Relaxed structures: In0.0625Ga0.9375As0.6875Sb0.3125/AlAs0.75Sb0.25 on AlAs0.75Sb0.25(110)

Each layer is strained to the substrate's lattice, and an alloy is one quasirandom cell.

Bulk In0.0625Ga0.9375As0.6875Sb0.3125, strained in its (110) plane (11 As, 15 Ga, 1 In and 5 Sb atoms), relaxed in r2SCAN+rVV10:
32
Lattice="8.1883 0 0 0 11.58 0 0 0 8.2634" pbc="T T T"
In 0.011 11.479 0.936
Sb 2.078 4.341 1.034
Sb 6.108 4.34 1.026
Ga 4.089 5.975 1.018
As 2.17 10.049 1.038
As 6.019 10.047 1.039
Ga 4.079 11.566 1.041
Ga 0.001 5.88 1.149
As 4.064 1.354 3.115
Ga 5.996 2.812 3.106
As 0.018 7.32 3.13
As 4.078 7.287 3.128
Ga 2.073 8.716 3.121
Ga 6.116 8.693 3.14
Sb 0.011 1.458 3.185
Ga 2.174 2.902 3.203
Ga 0.1 5.793 5.074
As 2.105 4.365 5.164
Sb 6.106 4.362 5.156
Ga 4.017 5.897 5.177
As 2.077 10.131 5.171
As 6.108 10.131 5.173
Ga 8.187 11.465 5.231
Ga 4.092 11.558 5.161
As 0.022 1.442 7.11
Ga 2.069 2.846 7.126
As 4.082 1.372 7.216
Ga 6.132 2.763 7.201
Sb 0.011 7.297 7.223
As 4.074 7.292 7.2
Ga 6.024 8.741 7.204
Ga 2.156 8.765 7.218

Bulk AlAs0.75Sb0.25, strained in its (110) plane (16 Al, 12 As and 4 Sb atoms), relaxed in r2SCAN+rVV10:
32
Lattice="8.1883 0 0 0 11.58 0 0 0 8.1935" pbc="T T T"
Al 0.016 0.003 1.049
As 2.031 4.311 1.074
As 6.157 4.316 1.09
Al 0.005 5.729 1.143
Al 4.089 5.709 1.126
As 2.028 10.161 1.081
As 6.161 10.16 1.079
Al 4.081 11.5 1.135
Al 6.144 2.761 2.988
As 0.015 7.272 3.048
As 4.077 7.267 3.049
As 0.017 1.419 3.058
As 4.073 1.424 3.055
Al 2.039 2.844 3.064
Al 2.032 8.685 3.054
Al 6.156 8.664 3.071
Al 0.1 5.816 4.999
Al 3.988 5.794 5.015
Al 4.095 11.523 5.004
Al 0 0.024 5.097
As 2.028 4.303 5.068
Sb 6.153 4.316 5.084
As 2.029 10.163 5.061
As 6.161 10.162 5.061
As 0.025 1.413 7.187
Sb 4.081 1.42 7.182
Al 1.954 2.968 7.173
Sb 0.014 7.258 7.187
Sb 4.078 7.259 7.187
Al 2.046 8.885 7.18
Al 6.141 8.861 7.166
Al 6.247 2.889 7.281

A superlattice of the two layers (32 Al, 46 As, 30 Ga, 2 In and 18 Sb atoms), relaxed in r2SCAN:
128
Lattice="8.1883 0 0 0 11.58 0 0 0 32.9137" pbc="T T T"
In 0.017 11.538 0.946
Sb 2.045 4.354 1.071
Sb 6.146 4.363 1.077
As 2.141 10.051 1.107
As 6.051 10.057 1.103
Ga 0.008 5.944 1.207
Ga 4.089 5.939 1.153
Ga 4.078 11.513 1.205
As 4.067 1.371 3.21
Sb 0.012 1.46 3.239
Ga 6.008 2.823 3.154
Ga 2.164 2.911 3.247
As 0.02 7.326 3.212
As 4.079 7.301 3.213
Ga 2.059 8.718 3.192
Ga 6.132 8.695 3.201
Ga 0.102 5.786 5.139
As 2.109 4.364 5.222
Sb 6.104 4.363 5.216
As 2.083 10.14 5.237
As 6.106 10.136 5.234
Ga 4.095 11.572 5.247
Ga 4.019 5.904 5.255
Ga 0 11.466 5.296
As 0.023 1.445 7.183
Ga 2.07 2.85 7.194
As 4.086 1.382 7.294
Ga 6.135 2.772 7.27
Sb 0.013 7.297 7.277
As 4.074 7.294 7.279
Ga 6.027 8.744 7.264
Ga 2.155 8.769 7.28
In 0.012 11.495 9.293
Sb 2.076 4.337 9.375
Sb 6.112 4.334 9.372
Ga 4.09 5.969 9.354
As 2.168 10.057 9.362
As 6.022 10.054 9.36
Ga 4.081 11.568 9.366
Ga 0.003 5.88 9.462
As 4.063 1.35 11.435
As 0.019 7.327 11.429
Ga 2.072 8.725 11.442
Ga 5.995 2.807 11.462
As 4.077 7.289 11.456
Ga 6.116 8.699 11.457
Sb 0.01 1.447 11.574
Ga 2.172 2.896 11.552
Ga 0.101 5.789 13.35
As 2.098 4.36 13.515
Sb 6.111 4.36 13.509
Ga 4.016 5.904 13.506
As 2.077 10.128 13.504
As 6.107 10.127 13.501
Ga 4.091 11.57 13.482
Ga 8.186 11.474 13.651
As 4.08 1.426 15.505
Ga 2.049 2.883 15.527
Sb 0.011 7.237 15.508
Ga 2.132 8.746 15.536
Ga 6.045 8.721 15.516
As 0.016 1.419 15.596
Ga 6.144 2.807 15.604
As 4.072 7.26 15.553
Al 4.088 5.763 17.525
As 2.062 10.158 17.543
As 6.124 10.151 17.541
Al 4.081 11.562 17.507
As 2.067 4.305 17.561
As 6.115 4.299 17.564
Al 8.187 5.666 17.613
Al 0.012 11.532 17.563
As 0.017 1.413 19.539
As 4.072 1.409 19.494
Al 2.05 2.839 19.543
Al 6.133 2.755 19.463
As 0.015 7.267 19.492
As 4.077 7.264 19.495
Al 2.043 8.688 19.519
Al 6.144 8.667 19.537
As 2.023 4.306 21.534
Sb 6.156 4.318 21.548
Al 0.099 5.825 21.46
Al 3.986 5.786 21.458
As 2.024 10.157 21.53
As 6.163 10.157 21.53
Al 4.093 11.51 21.451
Al 0 0.023 21.567
As 0.025 1.412 23.642
Sb 4.081 1.412 23.635
Al 1.954 2.963 23.63
Sb 4.077 7.255 23.632
Al 2.048 8.881 23.647
Al 6.138 8.857 23.632
Al 6.247 2.884 23.736
Sb 0.013 7.258 23.658
As 2.032 4.314 25.712
As 6.154 4.318 25.729
As 2.029 10.156 25.74
As 6.158 10.154 25.738
Al 0.015 11.574 25.678
Al 0.004 5.727 25.809
Al 4.088 5.711 25.77
Al 4.08 11.5 25.797
Al 6.143 2.761 27.617
As 0.016 1.423 27.662
As 4.073 1.423 27.727
Al 2.038 2.844 27.689
As 0.015 7.261 27.73
As 4.078 7.264 27.699
Al 2.033 8.676 27.713
Al 6.155 8.657 27.73
Al 0.002 0.004 29.668
As 2.03 4.313 29.681
Sb 6.147 4.323 29.705
Al 0.098 5.826 29.707
Al 3.986 5.787 29.663
As 2.029 10.157 29.713
As 6.161 10.158 29.715
Al 4.094 11.506 29.676
As 0.035 1.434 31.674
Al 1.974 2.928 31.73
Al 6.24 2.834 31.843
Sb 4.078 7.278 31.82
Al 6.113 8.879 31.841
Sb 4.081 1.355 31.901
Sb 0.014 7.322 31.891
Al 2.074 8.904 31.854
